Relaxed point defects in GaAl2N3 (Cmc21)

Each is one defect in a periodic cell, named by the atoms that it adds and removes. Nearby atoms may have rearranged, and its site needn't be the most stable one. Unless it was free, the lattice is the bulk crystal's, which may come from another functional.

Ga in place of one N atom (Al32Ga17N47, charge -1, atomic moments summing to 0.6 μB), loosely relaxed in r2SCAN:
96
Lattice="0 -10.8402 0 -9.3912 -5.4201 0 0 -5.4201 -10.1123" pbc="T T T"
Ga -4.708 -17.203 -10.1
Al -3.105 -14.487 -10.109
Ga -4.684 -11.783 -10.1
Al -6.288 -9.067 -10.108
N -7.728 -17.034 -8.235
N -3.143 -14.481 -8.206
N -6.283 -14.446 -8.231
N -7.708 -11.835 -8.226
N -1.671 -11.608 -8.236
N -6.249 -9.062 -8.205
N -3.109 -9.021 -8.232
N -1.681 -6.41 -8.226
Ga -9.386 -19.887 -8.134
N -4.727 -17.248 -8.14
N -4.666 -11.829 -8.14
N 0 -9.061 -8.147
Al -6.321 -18.108 -7.588
Ga -4.743 -15.391 -7.583
Al -7.801 -15.315 -7.588
Al -6.211 -12.718 -7.586
Al -3.072 -12.686 -7.588
Ga -4.649 -9.971 -7.583
Al -1.592 -9.891 -7.588
Al -3.18 -7.294 -7.586
Ga 0.001 -7.185 -7.592
Al -1.787 -15.557 -7.458
Ga -0.008 -12.372 -7.504
Al -7.604 -10.144 -7.454
N -7.772 -15.378 -5.689
N -6.282 -12.702 -5.694
N -3.08 -12.698 -5.686
N -1.617 -9.957 -5.689
N -6.31 -7.278 -5.685
N -3.107 -7.279 -5.694
N -4.709 -15.337 -5.62
N -9.39 -12.604 -5.615
N -7.692 -10.031 -5.586
N -4.679 -9.917 -5.62
N -1.693 -4.608 -5.591
N 0 -12.516 -5.523
Ga -9.387 -9.052 -5.216
Al -6.262 -14.462 -5.056
Ga -4.687 -11.776 -5.05
Ga 0.001 -9.061 -5.072
Al -3.128 -9.041 -5.056
Al -7.798 -17.156 -5.037
Al -3.153 -14.461 -5.017
Al -7.792 -11.789 -5.02
Al -1.593 -11.736 -5.037
Al -6.235 -9.041 -5.016
Ga -4.703 -6.356 -5.05
Al -1.597 -6.366 -5.023
N -6.289 -14.432 -3.178
N -7.76 -11.743 -3.157
N -1.631 -11.74 -3.164
N -3.101 -9.011 -3.179
N -7.759 -6.319 -3.163
N -1.63 -6.321 -3.159
N 0.001 -3.674 -3.158
N -4.699 -11.801 -3.088
N 0 -9.097 -3.115
N -6.282 -9.011 -3.136
N -4.691 -6.381 -3.088
N -3.108 -3.592 -3.138
Al -7.794 -15.386 -2.577
Al -1.597 -9.966 -2.579
Al -7.822 -9.948 -2.563
Ga 0 -7.202 -2.576
Al -1.567 -4.527 -2.563
Ga 0.001 -1.815 -2.57
Al -6.267 -12.672 -2.512
Al -3.129 -12.662 -2.512
Ga -4.688 -9.94 -2.511
Al -3.123 -7.252 -2.513
Al -6.261 -7.242 -2.511
Ga -4.702 -4.52 -2.511
N -7.721 -15.435 -0.735
N -7.785 -9.96 -0.66
N -1.673 -10.017 -0.737
N 0 -7.124 -0.679
N -1.606 -4.539 -0.661
N -6.312 -12.701 -0.62
N -3.104 -12.693 -0.63
N -4.699 -9.917 -0.559
N -6.287 -7.273 -0.63
N -3.079 -7.281 -0.621
N -4.692 -4.497 -0.559
N 0 -1.764 -0.582
Ga -0.004 -9.061 -0.234
Al -7.832 -11.742 -0.012
Al -1.584 -11.747 -0.015
Al -6.272 -9.047 -0.012
Al -7.807 -6.326 -0.013
Al -1.56 -6.321 -0.011
Al -3.119 -3.627 -0.012
Ga 0 -3.629 -0.01

Al in place of one N atom (Al33Ga16N47, charge +2), loosely relaxed in r2SCAN:
96
Lattice="0 -10.8402 0 -9.3912 -5.4201 0 0 -5.4201 -10.1123" pbc="T T T"
Al -6.238 -14.453 -10.11
Al -3.11 -9.059 -10.102
Ga -0.01 -9.045 -10.108
Al -1.568 -11.758 -10.043
Al -8.486 -18.788 -8.718
N -7.692 -17.145 -8.328
N -7.795 -11.803 -8.25
N -6.481 -8.929 -8.289
N -4.663 -17.195 -8.159
N -6.308 -14.457 -8.215
N -3.091 -14.394 -8.224
N -4.781 -11.763 -8.161
N -1.773 -11.621 -8.171
N -3.133 -8.967 -8.207
N -1.594 -6.278 -8.219
N -0.026 -9.1 -8.144
Al -6.204 -18.013 -7.556
Al -7.839 -15.394 -7.601
Al -1.65 -15.37 -7.562
Ga -4.7 -15.348 -7.579
Al -6.297 -12.697 -7.577
Al -3.235 -12.616 -7.575
Al -7.763 -10.114 -7.574
Ga -4.711 -9.911 -7.598
Al -3.116 -7.207 -7.565
Ga -0.016 -7.245 -7.573
Al -1.626 -9.891 -7.544
Ga -0.551 -12.698 -7.164
N -7.797 -15.399 -5.703
N -6.327 -12.672 -5.687
N -3.103 -12.664 -5.682
N -7.821 -9.973 -5.714
N -4.729 -9.877 -5.655
N -1.64 -9.94 -5.651
N -6.314 -7.244 -5.698
N -3.09 -7.23 -5.678
N -1.602 -4.541 -5.688
N -4.694 -15.313 -5.63
N -0.009 -7.195 -5.616
N -0.079 -12.542 -5.374
Al -6.275 -14.458 -5.078
Ga -4.727 -11.746 -5.059
Al -6.292 -9.02 -5.069
Al -7.823 -17.156 -5.039
Al -3.133 -14.444 -5.042
Al -7.841 -11.761 -5.028
Ga -0.011 -9.056 -5.041
Al -3.155 -9.001 -5.05
Ga -4.696 -6.329 -5.036
Al -1.568 -6.334 -5.023
Ga -0.018 -3.631 -5
Al -1.667 -11.677 -4.931
N -6.286 -14.439 -3.192
N -6.303 -9.023 -3.19
N -3.108 -9.004 -3.162
N -7.768 -6.34 -3.171
N -3.075 -3.607 -3.154
N -9.389 -14.525 -3.061
N -4.693 -11.792 -3.109
N -7.792 -11.727 -3.123
N -1.651 -11.718 -3.087
N -4.686 -6.378 -3.087
N -1.578 -6.325 -3.115
N -0.01 -3.674 -3.072
Al -7.779 -15.408 -2.605
Al -6.253 -12.671 -2.572
Al -7.815 -9.922 -2.55
Ga -9.374 -12.676 -2.473
Al -3.139 -12.677 -2.506
Ga -4.703 -9.933 -2.529
Al -1.61 -9.946 -2.541
Al -6.257 -7.253 -2.538
Al -3.115 -7.24 -2.513
Ga -4.685 -4.519 -2.539
Al -1.571 -4.543 -2.497
Ga -0.009 -1.794 -2.546
N -7.672 -15.507 -0.757
N -6.271 -12.691 -0.677
N -1.662 -10.026 -0.66
N -7.772 -9.886 -0.67
N -3.094 -12.72 -0.622
N -4.687 -9.916 -0.566
N -6.256 -7.295 -0.649
N -3.057 -7.268 -0.618
N -1.588 -4.578 -0.606
N -4.669 -4.496 -0.565
N 0 -1.769 -0.573
N -9.297 -12.676 -0.373
Ga -9.36 -14.858 -0.112
Al -6.247 -14.486 -0.106
Al -7.694 -11.614 -0.146
Ga -4.668 -11.775 -0.007
Al -3.121 -9.038 -0.009
Al -7.773 -6.4 -0.044
Ga -4.683 -6.355 -0.017
Al -1.595 -0.954 -0.015

Al in place of one N atom (Al33Ga16N47, charge +4), loosely relaxed in r2SCAN:
96
Lattice="0 -10.8402 0 -9.3912 -5.4201 0 0 -5.4201 -10.1123" pbc="T T T"
N -6.328 -14.556 -8.28
N -2.973 -8.923 -8.291
N -7.822 -17.176 -8.226
N -4.713 -17.239 -8.164
N -9.376 -14.472 -8.162
N -3.136 -14.395 -8.23
N -1.653 -11.708 -8.23
N -7.757 -11.623 -8.165
N -6.357 -9.07 -8.157
N -1.589 -6.249 -8.23
N -4.8 -11.729 -8.101
Al -6.315 -12.847 -7.786
Ga -4.507 -9.789 -7.817
Al -8.145 -9.748 -7.803
Al -6.293 -18.062 -7.563
Al -7.857 -15.394 -7.587
Ga -4.717 -15.388 -7.584
Al -1.725 -15.378 -7.552
Al -3.165 -12.63 -7.572
Ga -0.049 -12.58 -7.586
Al -1.537 -9.922 -7.592
Al -3.116 -7.181 -7.591
Ga -0.019 -7.208 -7.565
Al -6.304 -10.773 -6.717
N -6.351 -12.534 -5.81
N -7.767 -9.968 -5.785
N -7.824 -15.342 -5.697
N -3.104 -12.668 -5.693
N -1.668 -9.959 -5.71
N -4.846 -9.92 -5.736
N -6.336 -7.194 -5.683
N -3.148 -7.24 -5.707
N -1.625 -4.529 -5.698
N -4.731 -15.266 -5.637
N -0.019 -12.6 -5.645
N -0.065 -7.183 -5.622
Al -6.311 -14.41 -5.08
Al -1.599 -11.726 -5.059
Al -3.18 -9.016 -5.088
Al -1.634 -6.326 -5.052
Al -7.844 -17.112 -5.046
Al -3.151 -14.435 -5.043
Al -7.949 -11.764 -4.991
Ga -4.637 -11.799 -4.975
Ga -0.061 -9.045 -5.048
Al -6.322 -8.887 -4.973
Ga -4.73 -6.288 -5.035
Ga -0.042 -3.6 -5.047
N -6.338 -14.386 -3.185
N -7.82 -11.704 -3.154
N -1.632 -11.707 -3.175
N -3.149 -8.998 -3.201
N -7.817 -6.274 -3.153
N -1.654 -6.286 -3.172
N -3.113 -3.57 -3.158
N -4.729 -11.775 -3.082
N -0.043 -9.058 -3.082
N -6.343 -8.984 -3.134
N -4.739 -6.336 -3.077
N -0.019 -3.646 -3.121
Al -7.845 -15.337 -2.56
Al -1.629 -9.932 -2.572
Al -6.307 -12.635 -2.511
Al -3.133 -12.635 -2.53
Al -7.857 -9.93 -2.52
Ga -4.726 -9.908 -2.522
Al -6.308 -7.198 -2.508
Al -3.167 -7.217 -2.543
Ga -0.057 -7.188 -2.544
Ga -4.726 -4.469 -2.535
Al -1.598 -4.513 -2.547
Ga -0.028 -1.776 -2.527
N -3.101 -12.635 -0.652
N -1.61 -4.532 -0.662
N -7.811 -15.362 -0.609
N -6.332 -12.669 -0.619
N -7.823 -9.968 -0.648
N -4.714 -9.895 -0.582
N -1.654 -9.943 -0.647
N -6.335 -7.252 -0.593
N -3.128 -7.236 -0.635
N -0.038 -7.154 -0.568
N -0.016 -1.743 -0.558
N -4.709 -4.441 -0.531
Ga -0.059 -9.011 -0.214
Al -6.3 -9.073 -0.064
Al -3.089 -3.564 -0.086
Al -6.291 -14.43 -0.007
Ga -4.715 -11.753 -0.015
Al -7.842 -11.73 -0.014
Al -1.592 -11.721 -0.022
Al -3.168 -9.008 -0.018
Al -7.843 -6.308 -0.014
Ga -4.725 -6.319 -0.042
Al -1.62 -6.293 -0.024
Ga -0.018 -3.614 -0.015

Al in place of one N atom (Al33Ga16N47, charge +6), loosely relaxed in r2SCAN:
96
Lattice="0 -10.8402 0 -9.3912 -5.4201 0 0 -5.4201 -10.1123" pbc="T T T"
Ga -9.389 -19.864 -10.094
Al -1.639 -17.174 -10.106
Al -7.802 -17.117 -10.092
Ga -4.697 -17.125 -10.093
Al -6.27 -14.439 -10.055
Al -1.499 -11.742 -10.1
Al -3.137 -9.018 -10.079
Al -6.175 -10.868 -9.388
N -7.639 -11.591 -8.313
N -7.8 -17.101 -8.186
N -9.372 -14.468 -8.158
N -6.305 -14.407 -8.158
N -3.121 -14.394 -8.221
N -4.803 -11.687 -8.245
N -1.613 -11.69 -8.214
N -3.042 -8.964 -8.194
N -1.61 -6.263 -8.207
N -4.684 -17.172 -8.123
N -0.038 -14.455 -8.148
Al -1.637 -15.325 -7.574
Al -3.094 -12.648 -7.601
Al -1.512 -9.932 -7.563
Ga -0.109 -7.262 -7.557
Al -7.831 -15.306 -7.524
Ga -4.684 -15.282 -7.518
Al -6.274 -12.703 -7.458
Ga -0.014 -12.603 -7.535
Al -3.117 -7.193 -7.537
Al -6.269 -17.663 -7.409
Al -8.217 -10.103 -7.383
Ga -4.307 -10.033 -7.383
N -3.117 -12.631 -5.724
N -7.781 -9.934 -5.656
N -1.601 -9.933 -5.688
N -3.076 -7.228 -5.656
N -1.605 -4.506 -5.695
N -7.778 -15.359 -5.614
N -6.303 -12.654 -5.603
N -9.368 -12.562 -5.647
N -0.012 -12.58 -5.596
N -4.694 -9.86 -5.589
N -6.305 -7.226 -5.636
N -4.707 -15.294 -5.526
Al -3.102 -14.404 -5.055
Al -1.593 -11.708 -5.052
Al -1.559 -6.273 -5.052
Al -7.856 -17.144 -5.001
Al -6.283 -14.429 -4.977
Al -7.825 -11.719 -5
Ga -4.677 -11.745 -5.002
Al -6.276 -9.001 -5.015
Al -3.078 -8.993 -5.01
Ga -0.015 -9.015 -5.026
Ga -4.656 -6.337 -5.009
Ga -0.037 -3.581 -5
N -7.811 -11.657 -3.151
N -1.632 -11.703 -3.166
N -3.073 -9.016 -3.153
N -1.573 -6.274 -3.175
N -4.668 -11.726 -3.089
N -6.301 -8.982 -3.131
N -0.012 -9.048 -3.064
N -7.806 -6.316 -3.102
N -0.01 -3.652 -3.077
N -3.067 -3.552 -3.145
N -4.666 -6.389 -3.005
N -6.302 -14.388 -2.924
Ga -4.597 -4.529 -2.688
Al -7.906 -15.405 -2.57
Al -6.268 -12.444 -2.578
Al -3.018 -7.264 -2.589
Ga -0.082 -1.814 -2.568
Ga -9.38 -12.602 -2.504
Al -3.127 -12.617 -2.502
Al -7.827 -9.894 -2.498
Ga -4.68 -9.87 -2.502
Al -1.578 -9.947 -2.515
Al -6.283 -7.228 -2.516
Al -1.566 -4.522 -2.514
Al -6.252 -14.316 -0.91
N -6.291 -12.551 -0.666
N -2.904 -7.349 -0.69
N -3.15 -12.681 -0.607
N -1.56 -9.993 -0.616
N -7.785 -9.916 -0.602
N -1.664 -4.568 -0.62
N -0.141 -1.843 -0.601
N -7.695 -15.437 -0.543
N -9.33 -12.604 -0.547
N -4.694 -9.842 -0.544
N -6.297 -7.147 -0.543
N -4.807 -4.531 -0.388
Ga -4.438 -6.505 -0.303
Al -8.042 -6.439 -0.154
Al -3.077 -9.086 0.001
Ga -0.043 -3.678 -0.009

Al in place of one N atom (Al33Ga16N47, charge -2), loosely relaxed in r2SCAN:
96
Lattice="0 -10.8402 0 -9.3912 -5.4201 0 0 -5.4201 -10.1123" pbc="T T T"
Ga -4.713 -17.189 -10.084
Al -3.111 -14.477 -10.092
Ga -4.68 -11.769 -10.085
Al -6.281 -9.057 -10.094
N -7.711 -16.978 -8.241
N -3.241 -14.47 -8.206
N -6.31 -14.413 -8.235
N -7.689 -11.801 -8.222
N -1.68 -11.562 -8.239
N -6.151 -9.051 -8.208
N -3.082 -8.994 -8.235
N -1.704 -6.382 -8.222
N -4.743 -17.236 -8.129
Al -0.004 -14.445 -8.103
N -4.651 -11.816 -8.129
N -0.001 -9.015 -8.146
Al -6.343 -18.112 -7.59
Ga -4.792 -15.382 -7.578
Al -7.813 -15.275 -7.586
Al -6.205 -12.695 -7.583
Al -3.051 -12.691 -7.59
Ga -4.6 -9.961 -7.578
Al -1.579 -9.856 -7.586
Al -3.188 -7.274 -7.583
Ga 0 -7.115 -7.592
Ga -9.389 -17.772 -7.51
Al -1.843 -15.492 -7.458
Al -7.548 -10.072 -7.461
N -7.777 -15.359 -5.685
N -6.277 -12.693 -5.69
N -3.08 -12.688 -5.681
N -1.615 -9.939 -5.685
N -6.314 -7.268 -5.681
N -3.115 -7.274 -5.69
N -4.728 -15.329 -5.61
N -7.655 -10.033 -5.565
N -4.666 -9.908 -5.611
N -0.001 -7.163 -5.61
N -1.741 -4.614 -5.562
N -0.001 -12.491 -5.513
Ga -0.003 -3.637 -5.311
Al -6.268 -14.448 -5.05
Al -3.125 -9.028 -5.05
Ga -0.001 -9.04 -5.071
Al -7.8 -17.144 -5.038
Al -3.17 -14.449 -5.007
Al -7.786 -11.776 -5.02
Ga -4.685 -11.765 -5.047
Al -1.593 -11.724 -5.039
Al -6.225 -9.029 -5.008
Al -1.608 -6.357 -5.019
Ga -4.708 -6.345 -5.048
N -6.29 -14.416 -3.177
N -7.761 -11.736 -3.153
N -1.636 -11.728 -3.165
N -3.104 -8.997 -3.177
N -7.757 -6.307 -3.165
N -1.633 -6.317 -3.151
N -0.001 -3.662 -3.184
N -4.701 -11.789 -3.082
N -0.002 -9.087 -3.114
N -6.277 -8.995 -3.129
N -4.692 -6.37 -3.083
N -3.116 -3.575 -3.128
Al -7.792 -15.375 -2.579
Al -1.601 -9.956 -2.579
Al -7.829 -9.933 -2.578
Ga -0.001 -7.192 -2.569
Al -1.564 -4.513 -2.578
Ga -0.001 -1.81 -2.581
Al -6.269 -12.66 -2.504
Al -3.13 -12.647 -2.504
Ga -4.689 -9.928 -2.504
Al -6.262 -7.227 -2.505
Al -3.124 -7.241 -2.504
Ga -4.704 -4.507 -2.505
N -7.702 -15.427 -0.75
N -1.692 -10.008 -0.75
N -7.791 -9.942 -0.671
N 0 -7.111 -0.676
N -1.601 -4.523 -0.67
N -6.313 -12.689 -0.614
N -3.108 -12.677 -0.625
N -4.708 -9.907 -0.559
N -6.283 -7.256 -0.626
N -3.078 -7.27 -0.614
N -4.684 -4.487 -0.56
N 0 -1.739 -0.583
Ga -0.002 -9.059 -0.204
Al -7.835 -11.725 -0.007
Al -1.59 -11.722 -0.004
Al -6.28 -9.031 -0.01
Al -7.802 -6.301 -0.004
Al -1.557 -6.306 -0.005
Al -3.112 -3.612 -0.01
Ga -0.001 -3.606 -0.01

Al in place of one N atom (Al33Ga16N47, charge -4), loosely relaxed in r2SCAN:
96
Lattice="0 -10.8402 0 -9.3912 -5.4201 0 0 -5.4201 -10.1123" pbc="T T T"
Al -7.809 -17.163 -10.107
Ga -4.677 -17.161 -10.079
Ga -0.003 -14.457 -10.104
Al -6.314 -14.431 -10.103
Al -3.142 -14.436 -10.089
Ga -4.714 -11.742 -10.078
Al -1.579 -11.744 -10.107
Al -6.247 -9.015 -10.092
Al -3.078 -9.013 -10.104
Al -0.023 -5.268 -8.473
N -7.612 -17.061 -8.298
N -1.769 -11.642 -8.296
N -9.388 -14.595 -8.211
N -6.34 -14.401 -8.208
N -3.259 -14.405 -8.198
N -7.83 -11.819 -8.208
N -6.138 -8.99 -8.2
N -3.055 -8.987 -8.209
N -1.554 -6.44 -8.228
N -4.648 -17.202 -8.122
N -4.74 -11.78 -8.122
Ga -9.39 -18.907 -7.832
Al -6.268 -18.047 -7.595
Al -7.815 -15.423 -7.623
Ga -4.78 -15.352 -7.573
Al -6.3 -12.648 -7.588
Al -3.119 -12.622 -7.595
Al -1.573 -10 -7.624
Ga -4.612 -9.932 -7.573
Al -3.088 -7.232 -7.59
Ga -9.385 -12.87 -7.483
Al -7.646 -9.68 -7.354
Al -1.745 -15.058 -7.334
N -7.78 -15.375 -5.71
N -6.292 -12.682 -5.692
N -3.116 -12.674 -5.679
N -1.61 -9.956 -5.71
N -6.274 -7.254 -5.68
N -3.096 -7.262 -5.693
N -4.729 -15.313 -5.602
N -9.39 -12.629 -5.571
N -4.662 -9.891 -5.604
N -7.638 -9.994 -5.529
N -1.756 -4.573 -5.52
Ga 0.001 -3.589 -5.256
N -9.388 -17.955 -5.074
Al -6.285 -14.443 -5.07
Al -3.106 -9.023 -5.07
Al -7.785 -17.149 -5.037
Al -3.195 -14.419 -4.968
Al -7.787 -11.755 -5.038
Ga -4.705 -11.748 -5.037
Al -1.601 -11.73 -5.038
Ga 0 -9.101 -5.038
Al -6.2 -8.999 -4.973
Ga -4.685 -6.33 -5.037
Al -1.602 -6.336 -5.038
N -6.274 -14.388 -3.201
N -7.757 -11.74 -3.169
N -1.718 -11.659 -3.151
N -3.118 -8.97 -3.201
N -1.633 -6.322 -3.168
N 0 -3.763 -3.181
N -4.713 -11.764 -3.076
N -0.001 -9.091 -3.111
N -6.271 -8.97 -3.106
N -4.679 -6.345 -3.075
N -7.672 -6.236 -3.15
N -3.123 -3.551 -3.103
Ga -9.389 -7.24 -2.857
Al -7.773 -15.332 -2.555
Ga -9.39 -12.619 -2.554
Al -7.823 -9.944 -2.571
Al -1.618 -9.915 -2.555
Al -1.569 -4.525 -2.571
Al -6.265 -12.647 -2.51
Al -3.136 -12.615 -2.475
Ga -4.68 -9.906 -2.484
Al -6.256 -7.194 -2.472
Al -3.125 -7.228 -2.51
Ga -4.713 -4.487 -2.484
N -9.388 -7.29 -0.825
N -7.644 -15.328 -0.747
N -9.389 -12.523 -0.673
N -7.767 -9.969 -0.681
N -1.75 -9.915 -0.748
N -1.623 -4.55 -0.681
N -6.263 -12.669 -0.637
N -3.07 -12.649 -0.603
N -6.326 -7.225 -0.597
N -3.126 -7.249 -0.635
N -4.73 -9.874 -0.538
N -4.661 -4.456 -0.539
Al -1.436 -11.685 -0.113
Al -7.962 -6.251 -0.104
Ga 0.001 -3.64 -0.112

Al in place of one N atom (Al33Ga16N47, charge +3, atomic moments summing to 0.6 μB), loosely relaxed in r2SCAN:
96
Lattice="0 -10.8402 0 -9.3912 -5.4201 0 0 -5.4201 -10.1123" pbc="T T T"
N -6.328 -14.557 -8.275
N -2.982 -8.918 -8.286
N -7.845 -17.191 -8.211
N -4.718 -17.238 -8.161
N -9.378 -14.463 -8.157
N -3.13 -14.387 -8.231
N -1.652 -11.701 -8.222
N -7.746 -11.613 -8.168
N -6.377 -9.073 -8.173
N -1.589 -6.219 -8.22
N -4.797 -11.727 -8.113
Al -8.227 -9.695 -7.883
Al -6.311 -12.843 -7.787
Ga -4.52 -9.789 -7.821
Al -6.307 -18.067 -7.568
Al -7.863 -15.407 -7.59
Ga -4.705 -15.383 -7.591
Al -3.159 -12.621 -7.573
Al -1.541 -9.925 -7.595
Al -3.111 -7.168 -7.593
Ga -0.016 -7.189 -7.573
Al -1.679 -15.32 -7.545
Ga -0.076 -12.652 -7.519
Al -6.37 -10.743 -6.767
N -6.362 -12.521 -5.821
N -7.785 -9.961 -5.776
N -4.863 -9.916 -5.751
N -7.823 -15.335 -5.702
N -3.112 -12.658 -5.688
N -1.678 -9.949 -5.713
N -6.34 -7.195 -5.684
N -3.151 -7.233 -5.707
N -1.637 -4.525 -5.677
N -4.731 -15.261 -5.644
N -0.028 -12.556 -5.57
N -0.07 -7.175 -5.63
Al -6.311 -14.396 -5.097
Al -3.191 -9.011 -5.095
Ga -0.065 -9.038 -5.06
Ga -0.048 -3.58 -5.052
Al -7.846 -17.104 -5.04
Al -3.154 -14.429 -5.036
Al -7.959 -11.752 -4.988
Ga -4.659 -11.784 -4.995
Al -1.609 -11.709 -5.039
Al -6.337 -8.893 -4.977
Ga -4.735 -6.285 -5.039
Al -1.635 -6.318 -5.047
N -6.325 -14.377 -3.209
N -7.824 -11.709 -3.15
N -1.64 -11.7 -3.16
N -3.151 -8.996 -3.208
N -7.805 -6.283 -3.159
N -1.646 -6.293 -3.166
N -3.11 -3.569 -3.151
N -4.731 -11.773 -3.091
N -0.037 -9.067 -3.111
N -6.342 -8.989 -3.133
N -4.737 -6.336 -3.079
N -0.017 -3.645 -3.113
Al -7.833 -15.339 -2.586
Al -1.62 -9.923 -2.562
Al -6.307 -12.635 -2.514
Al -3.135 -12.631 -2.524
Al -7.86 -9.936 -2.514
Ga -4.722 -9.909 -2.521
Al -6.306 -7.202 -2.505
Al -3.162 -7.218 -2.541
Ga -0.053 -7.217 -2.519
Ga -4.727 -4.467 -2.536
Al -1.591 -4.519 -2.543
Ga -0.026 -1.769 -2.531
N -7.743 -15.397 -0.706
N -1.645 -9.943 -0.665
N -1.599 -4.546 -0.653
N -6.328 -12.674 -0.62
N -3.097 -12.641 -0.644
N -7.822 -9.984 -0.638
N -4.706 -9.901 -0.581
N -6.324 -7.27 -0.59
N -3.122 -7.241 -0.635
N -0.033 -7.208 -0.56
N -0.011 -1.741 -0.553
N -4.693 -4.446 -0.533
Al -6.296 -9.085 -0.059
Ga -0.003 -9.094 -0.084
Al -3.078 -3.572 -0.081
Al -6.291 -14.446 -0.031
Al -7.858 -11.758 0.001
Ga -4.714 -11.76 -0.012
Al -1.588 -11.705 -0.021
Al -3.147 -9.016 -0.022
Al -7.828 -6.297 -0.029
Ga -4.716 -6.326 -0.045
Al -1.596 -6.319 -0.012
Ga -0.012 -3.614 -0.012

Al in place of one N atom (Al33Ga16N47, charge +1, atomic moments summing to 0.6 μB), loosely relaxed in r2SCAN:
96
Lattice="0 -10.8402 0 -9.3912 -5.4201 0 0 -5.4201 -10.1123" pbc="T T T"
Ga -9.327 -20.262 -10.11
Ga -4.662 -17.197 -10.111
Al -3.121 -14.465 -10.104
Al -6.232 -14.427 -10.105
Al -3.101 -9.054 -10.095
Al -1.583 -6.355 -10.103
Al -1.549 -11.765 -10.033
Al -8.405 -18.612 -8.744
N -7.53 -17.037 -8.429
N -6.433 -8.915 -8.292
N -4.621 -17.196 -8.154
N -6.312 -14.405 -8.215
N -3.153 -14.42 -8.217
N -4.765 -11.757 -8.156
N -7.803 -11.75 -8.245
N -1.73 -11.693 -8.158
N -0.021 -9.099 -8.152
N -3.106 -8.992 -8.202
N -1.596 -6.277 -8.197
Al -6.167 -17.996 -7.568
Al -7.822 -15.375 -7.623
Ga -4.729 -15.345 -7.577
Al -6.302 -12.651 -7.576
Al -3.226 -12.643 -7.569
Al -7.871 -10.004 -7.63
Ga -4.72 -9.902 -7.608
Al -3.093 -7.228 -7.558
Ga -0.013 -7.235 -7.574
Al -1.688 -15.358 -7.494
Al -1.601 -9.945 -7.55
Ga -0.577 -12.969 -7.174
N -7.814 -15.414 -5.72
N -6.339 -12.673 -5.684
N -3.125 -12.683 -5.669
N -7.849 -9.97 -5.731
N -1.646 -9.962 -5.656
N -4.738 -9.886 -5.657
N -3.105 -7.262 -5.669
N -6.323 -7.244 -5.713
N -4.722 -15.323 -5.623
N -0.021 -7.203 -5.61
N -1.674 -4.601 -5.601
N -0.098 -12.588 -5.382
Al -7.852 -17.179 -5.063
Al -6.299 -14.467 -5.088
Ga -4.733 -11.751 -5.063
Al -6.309 -9.024 -5.097
Al -3.166 -14.46 -5.012
Al -7.853 -11.753 -5.045
Ga -0.021 -9.068 -5.05
Al -3.161 -9.027 -5.046
Al -1.592 -6.369 -4.994
Ga -4.705 -6.339 -5.036
Ga -0.06 -3.668 -4.994
Al -1.665 -11.704 -4.948
N -6.297 -14.445 -3.203
N -6.304 -9.015 -3.212
N -3.106 -9.015 -3.154
N -7.777 -6.341 -3.185
N -9.389 -14.522 -3.073
N -4.692 -11.79 -3.112
N -7.789 -11.718 -3.13
N -1.652 -11.713 -3.088
N -4.685 -6.381 -3.085
N -1.581 -6.344 -3.092
N -0.027 -3.682 -3.064
N -3.091 -3.604 -3.127
Al -7.792 -15.41 -2.602
Al -6.248 -12.676 -2.593
Al -7.818 -9.904 -2.573
Ga -9.366 -12.679 -2.458
Al -3.138 -12.67 -2.498
Ga -4.71 -9.932 -2.533
Al -1.597 -9.944 -2.52
Al -3.119 -7.252 -2.5
Al -6.264 -7.249 -2.546
Al -1.582 -4.554 -2.491
Ga -4.698 -4.521 -2.531
Ga -0.016 -1.798 -2.55
N -7.668 -15.502 -0.762
N -6.25 -12.696 -0.708
N -7.758 -9.836 -0.705
N -6.248 -7.275 -0.655
N -3.079 -12.708 -0.614
N -1.632 -10.003 -0.635
N -4.693 -9.916 -0.569
N -3.05 -7.273 -0.608
N -9.389 -7.181 -0.572
N -1.588 -4.58 -0.598
N -4.66 -4.493 -0.565
N -9.262 -12.619 -0.396
Al -7.638 -11.56 -0.215
Al -6.242 -14.485 -0.104
Al -7.771 -6.385 -0.041
Ga -4.672 -6.349 -0.007
Ga -0.007 -3.618 -0.003
